Relaxed structures from a DFT study of gaseous AcOEt; name: ethyl acetate

They can include metastable forms and fragments. An ion may have rearranged or come apart. Learned potentials proposed many of the starting structures.

The neutral form of the molecule with SMILES CCOC(C)=O (4 C, 8 H and 2 O atoms, singlet), relaxed in ωB97X-D3(BJ):
14
pbc="F F F"
C -2.219 0.489 0.431
C -1.137 -0.482 0.007
O 0.121 0.218 0.043
C 1.206 -0.503 -0.304
C 2.461 0.33 -0.224
O 1.155 -1.664 -0.633
H -2.037 0.86 1.451
H -3.199 -0.013 0.414
H -2.261 1.353 -0.249
H -1.302 -0.864 -1.013
H -1.079 -1.354 0.678
H 2.371 1.204 -0.886
H 3.326 -0.278 -0.517
H 2.594 0.704 0.802

The cation of the molecule with SMILES CCOC(C)=O (4 C, 8 H and 2 O atoms, charge +1, doublet), relaxed in ωB97X-D3(BJ):
14
pbc="F F F"
C -1.816 0.858 -0.045
C -1.376 -0.543 0.287
O 0.096 -0.629 0.572
C 0.959 -0.156 -0.229
C 2.424 -0.327 0.04
O 0.672 0.477 -1.287
H -1.421 1.213 -1.015
H -2.913 0.849 -0.148
H -1.553 1.573 0.748
H -1.799 -0.918 1.226
H -1.557 -1.27 -0.518
H 2.628 0.154 1.011
H 2.617 -1.409 0.109
H 3.038 0.128 -0.749

The anion of the molecule with SMILES CCOC(C)=O (4 C, 8 H and 2 O atoms, charge -1, doublet), relaxed in ωB97X-D3(BJ):
14
pbc="F F F"
C -2.431 0.188 0.388
C -2.139 -1.27 0.506
O 0.722 1.255 -0.096
C 1.447 0.242 -0.281
C 2.946 0.54 -0.553
O 1.11 -0.969 -0.254
H -2.958 0.582 1.281
H -3.095 0.407 -0.475
H -1.49 0.747 0.245
H -1.117 -1.621 0.315
H -2.935 -1.989 0.739
H 3.043 1.325 -1.32
H 3.489 -0.365 -0.869
H 3.406 0.928 0.372

The neutral form of the molecule with SMILES CCO[C]=O (3 C, 5 H and 2 O atoms, doublet), relaxed in ωB97X-D3(BJ):
10
pbc="F F F"
C -1.058 -0.88 -0.147
C -0.074 0.263 -0.165
O 1.079 -0.139 0.645
C 2.042 0.749 0.736
O 2.14 1.835 0.27
H -0.611 -1.782 -0.569
H -1.935 -0.616 -0.744
H -1.385 -1.095 0.872
H 0.287 0.489 -1.17
H -0.485 1.176 0.272

The cation of the molecule with SMILES CCO[C]=O (3 C, 5 H and 2 O atoms, charge +1, singlet), relaxed in ωB97X-D3(BJ):
10
pbc="F F F"
C -0.848 -0.489 -0.466
C 0.086 0.648 -0.661
O 1.141 0.731 0.62
C 1.192 -0.044 1.528
O 1.271 -0.755 2.406
H -0.343 -1.457 -0.467
H -1.505 -0.467 -1.345
H -1.483 -0.369 0.413
H 0.82 0.554 -1.456
H -0.33 1.648 -0.573

The anion of the molecule with SMILES CCO[C]=O (3 C, 5 H and 2 O atoms, charge -1, singlet), relaxed in ωB97X-D3(BJ):
10
pbc="F F F"
C -0.944 -0.694 0.042
C 0.126 0.145 -0.659
O 1.414 -0.135 -0.186
C 1.93 0.724 1.01
O 1.106 1.528 1.381
H -0.728 -1.761 -0.076
H -1.944 -0.492 -0.366
H -0.947 -0.462 1.109
H 0.101 -0.061 -1.741
H -0.114 1.208 -0.513

The neutral form of the molecule with SMILES C[CH]OC(C)=O (4 C, 7 H and 2 O atoms, doublet), relaxed in ωB97X-D3(BJ):
13
pbc="F F F"
C -2.362 -0.018 0.44
C -1.192 -0.128 -0.465
O 0.032 -0.075 0.169
C 1.159 0.006 -0.599
C 2.389 0.006 0.269
O 1.137 0.067 -1.8
H -3.29 -0.211 -0.118
H -2.296 -0.743 1.269
H -2.445 0.989 0.895
H -1.192 0.101 -1.531
H 2.44 -0.936 0.836
H 3.282 0.112 -0.36
H 2.337 0.829 0.996

The cation of the molecule with SMILES C[CH]OC(C)=O (4 C, 7 H and 2 O atoms, charge +1, singlet), relaxed in ωB97X-D3(BJ):
13
pbc="F F F"
C -2.396 -0.035 0.462
C -1.145 0.09 -0.288
O -0.033 -0.052 0.264
C 1.285 0.106 -0.673
C 2.437 -0.107 0.223
O 1.08 0.339 -1.79
H -3.008 -0.815 -0.028
H -2.234 -0.262 1.523
H -2.965 0.903 0.332
H -1.15 0.315 -1.372
H 2.36 -1.106 0.679
H 3.361 -0.014 -0.362
H 2.408 0.639 1.032

The anion of the molecule with SMILES C[CH]OC(C)=O (4 C, 7 H and 2 O atoms, charge -1, singlet), relaxed in ωB97X-D3(BJ):
13
pbc="F F F"
C -1.086 -1.396 -0.254
C -1.106 0.079 -0.646
O 0.284 0.381 -1.181
C 1.226 0.851 -0.4
C 0.897 1.042 1.068
O 2.343 1.117 -0.842
H -0.597 -2.081 -0.992
H -2.132 -1.737 -0.134
H -0.59 -1.583 0.72
H -1.679 0.149 -1.592
H 1.628 1.73 1.514
H 0.958 0.069 1.582
H -0.148 1.379 1.157

The cation of the molecule with SMILES [CH2]OC(C)=O (3 C, 5 H and 2 O atoms, charge +1, singlet), relaxed in ωB97X-D3(BJ):
10
pbc="F F F"
C 1.419 1.323 -0.585
O 0.522 0.94 0.148
C -0.236 -0.722 -0.304
C -1.231 -0.835 0.758
O 0.268 -1.147 -1.228
H 1.903 2.283 -0.378
H 1.744 0.717 -1.444
H -0.718 -0.798 1.721
H -1.91 0.018 0.689
H -1.761 -1.78 0.622

The anion of the molecule with SMILES [CH2]OC(C)=O (3 C, 5 H and 2 O atoms, charge -1, singlet), relaxed in ωB97X-D3(BJ):
10
pbc="F F F"
C 1.039 -1.268 -0.283
O 1.23 0.216 -0.006
C 0.213 0.968 0.302
C -1.156 0.321 0.296
O 0.354 2.159 0.575
H 0.647 -1.284 -1.323
H 2.093 -1.574 -0.383
H -1.871 0.997 0.766
H -1.461 0.117 -0.734
H -1.088 -0.651 0.789
